Relaxed structures: P63mc PbI2(0001) [4H polytype] on R-3c Al2O3(01-12)

4 cells of PbI2(0001) on 3 of Al2O3(01-12), with [11-20] along [2-1-10]; the film is strained by +3.9% and −3.1% in the plane and −0.4% along its normal. The learned potential PET-MAD placed the film on the substrate, for up to three pairs of terminations. DFT then relaxed up to 6 Å on each side of the interface, with the rest of the substrate held and the rest of the film rigid, and the same atoms of each slab alone.

The interface (60 Al, 32 I, 90 O and 16 Pb atoms), relaxed in r2SCAN+rVV10:
198
Lattice="4.7491 0 0 0 15.3436 0 0 0 57.6" pbc="T T F"
O 3.141 1.017 6.941
O 3.983 3.575 6.943
O 3.141 6.132 6.941
O 3.983 8.689 6.943
O 3.141 11.246 6.941
O 3.983 13.803 6.943
Al 4.614 0.123 7.35
Al 2.51 2.68 7.35
Al 4.614 5.237 7.35
Al 2.51 7.795 7.35
Al 4.614 10.352 7.35
Al 2.51 12.909 7.35
O 0.93 1.597 7.856
O 1.445 4.154 7.856
O 0.93 6.712 7.856
O 1.445 9.268 7.856
O 0.93 11.826 7.856
O 1.445 14.383 7.856
Al 2.357 0.474 8.631
Al 0.019 3.032 8.632
Al 2.357 5.589 8.631
Al 0.019 8.146 8.632
Al 2.357 10.703 8.631
Al 0.019 13.261 8.632
O 3.11 2.291 9.081
O 4.014 4.849 9.082
O 3.11 7.406 9.081
O 4.014 9.964 9.082
O 3.11 12.521 9.081
O 4.014 15.078 9.082
O 1.638 0.562 10.357
O 0.736 3.118 10.358
O 1.638 5.676 10.357
O 0.736 8.232 10.358
O 1.638 10.791 10.357
O 0.736 13.347 10.358
Al 2.376 2.348 10.743
Al 4.748 4.905 10.744
Al 2.376 7.463 10.743
Al 4.748 10.02 10.744
Al 2.376 12.577 10.743
Al 4.748 15.134 10.744
O 3.829 1.233 11.451
O 3.295 3.791 11.451
O 3.829 6.348 11.451
O 3.295 8.905 11.451
O 3.829 11.462 11.451
O 3.295 14.02 11.451
Al 2.375 0.119 12.159
Al 0 2.676 12.159
Al 2.375 5.233 12.159
Al 0 7.79 12.159
Al 2.375 10.348 12.159
Al 0 12.905 12.159
O 1.647 1.909 12.515
O 0.727 4.466 12.515
O 1.647 7.023 12.515
O 0.727 9.58 12.515
O 1.647 12.138 12.515
O 0.727 14.695 12.515
O 3.102 0.206 13.86
O 4.022 2.763 13.86
O 3.102 5.32 13.86
O 4.022 7.878 13.86
O 3.102 10.435 13.86
O 4.022 12.992 13.86
Al 2.375 1.996 14.215
Al 0 4.553 14.215
Al 2.375 7.11 14.215
Al 0 9.668 14.215
Al 2.375 12.225 14.215
Al 0 14.782 14.215
O 0.92 0.881 14.923
O 1.454 3.438 14.923
O 0.92 5.996 14.923
O 1.454 8.553 14.923
O 0.92 11.11 14.923
O 1.454 13.667 14.923
Al 0 2.323 15.631
Al 2.375 4.881 15.631
Al 0 7.438 15.631
Al 2.375 9.995 15.631
Al 0 12.552 15.631
Al 2.375 15.11 15.631
O 3.102 1.556 15.986
O 4.022 4.114 15.986
O 3.102 6.671 15.986
O 4.022 9.228 15.986
O 3.102 11.785 15.986
O 4.022 14.343 15.986
O 0.727 2.411 17.332
O 1.647 4.968 17.332
O 0.727 7.525 17.332
O 1.647 10.082 17.332
O 0.727 12.64 17.332
O 1.647 15.197 17.332
Al 2.375 1.643 17.687
Al 0 4.201 17.687
Al 2.375 6.758 17.687
Al 0 9.315 17.687
Al 2.375 11.873 17.687
Al 0 14.43 17.687
O 3.828 0.527 18.381
O 3.294 3.084 18.382
O 3.828 5.641 18.383
O 3.296 8.199 18.381
O 3.83 10.757 18.382
O 3.296 13.312 18.383
Al 4.748 1.97 19.09
Al 2.374 4.525 19.096
Al 0.001 7.081 19.09
Al 2.376 9.641 19.09
Al 0.001 12.197 19.095
Al 2.374 14.753 19.09
O 1.639 1.2 19.483
O 0.731 3.759 19.486
O 1.641 6.313 19.486
O 0.736 8.872 19.483
O 1.644 11.431 19.486
O 0.734 13.985 19.486
O 4.013 2.025 20.754
O 3.1 4.58 20.768
O 4.018 7.134 20.755
O 3.111 9.697 20.754
O 4.023 12.252 20.768
O 3.106 14.806 20.755
Al 2.356 1.29 21.2
Al 0.008 3.844 21.208
Al 2.363 6.39 21.206
Al 0.019 8.961 21.2
Al 2.367 11.516 21.208
Al 0.012 14.062 21.206
O 0.924 0.162 21.975
O 1.438 2.721 21.97
O 0.928 5.28 21.981
O 1.45 7.834 21.975
O 0.937 10.393 21.971
O 1.446 12.951 21.981
Al 4.618 1.641 22.48
Al 2.493 4.196 22.521
Al 4.623 6.756 22.48
Al 2.506 9.313 22.48
Al 4.63 11.868 22.521
Al 2.5 14.427 22.479
O 3.132 0.755 22.878
O 3.978 3.302 22.897
O 3.145 5.867 22.899
O 3.991 8.428 22.878
O 3.146 10.973 22.897
O 3.978 13.539 22.899
I 1.3 3.761 25.683
I 1.095 11.433 25.683
I 3.529 7.5 25.946
I 3.628 15.174 25.941
Pb 3.605 2.539 27.571
Pb 3.545 10.212 27.571
Pb 1.191 6.317 27.78
Pb 1.211 13.991 27.776
I 1.274 1.354 29.474
I 1.124 9.027 29.474
I 3.546 5.088 29.608
I 3.609 12.762 29.605
I 3.577 0.181 32.844
I 1.203 4.017 32.844
I 3.577 7.853 32.844
I 1.203 11.689 32.844
Pb 1.201 1.392 34.714
Pb 3.575 5.228 34.714
Pb 1.201 9.064 34.714
Pb 3.575 12.9 34.714
I 3.577 2.613 36.582
I 1.203 6.449 36.582
I 3.577 10.285 36.582
I 1.203 14.121 36.582
I 3.576 0.023 39.873
I 1.202 3.858 39.873
I 3.576 7.694 39.873
I 1.202 11.53 39.873
Pb 3.578 2.646 41.746
Pb 1.204 6.482 41.746
Pb 3.578 10.318 41.746
Pb 1.204 14.154 41.746
I 1.202 1.422 43.617
I 3.576 5.258 43.617
I 1.202 9.094 43.617
I 3.576 12.93 43.617
I 3.575 0.304 46.912
I 1.2 4.139 46.912
I 3.575 7.975 46.912
I 1.2 11.811 46.912
Pb 1.2 1.506 48.775
Pb 3.574 5.342 48.775
Pb 1.2 9.178 48.775
Pb 3.574 13.014 48.775
I 3.575 2.715 50.648
I 1.2 6.551 50.648
I 3.575 10.387 50.648
I 1.2 14.223 50.648

The strained slab of P63mc PbI2(0001) [4H polytype] alone (32 I and 16 Pb atoms), relaxed in r2SCAN+rVV10:
48
Lattice="4.7491 0 0 0 15.3436 0 0 0 38.4" pbc="T T F"
I 1.205 3.71 6.772
I 3.584 7.543 6.778
I 1.206 11.383 6.777
I 3.582 15.218 6.777
Pb 3.584 2.502 8.646
Pb 1.211 6.335 8.65
Pb 3.585 10.172 8.649
Pb 1.209 14.01 8.649
I 1.207 1.303 10.513
I 3.583 5.134 10.514
I 1.208 8.97 10.514
I 3.581 12.807 10.513
I 3.582 0.194 13.823
I 1.207 4.03 13.823
I 3.582 7.866 13.823
I 1.207 11.702 13.823
Pb 1.205 1.405 15.694
Pb 3.579 5.241 15.694
Pb 1.205 9.077 15.694
Pb 3.579 12.913 15.694
I 3.581 2.627 17.561
I 1.207 6.463 17.561
I 3.581 10.298 17.561
I 1.207 14.134 17.561
I 3.58 0.036 20.853
I 1.206 3.872 20.853
I 3.58 7.707 20.853
I 1.206 11.543 20.853
Pb 3.582 2.66 22.726
Pb 1.208 6.495 22.726
Pb 3.582 10.331 22.726
Pb 1.208 14.167 22.726
I 1.206 1.435 24.596
I 3.58 5.271 24.596
I 1.206 9.107 24.596
I 3.58 12.943 24.596
I 3.579 0.317 27.891
I 1.204 4.153 27.891
I 3.579 7.989 27.891
I 1.204 11.825 27.891
Pb 1.204 1.519 29.754
Pb 3.579 5.355 29.754
Pb 1.204 9.191 29.754
Pb 3.579 13.027 29.754
I 3.579 2.728 31.628
I 1.204 6.564 31.628
I 3.579 10.4 31.628
I 1.204 14.236 31.628
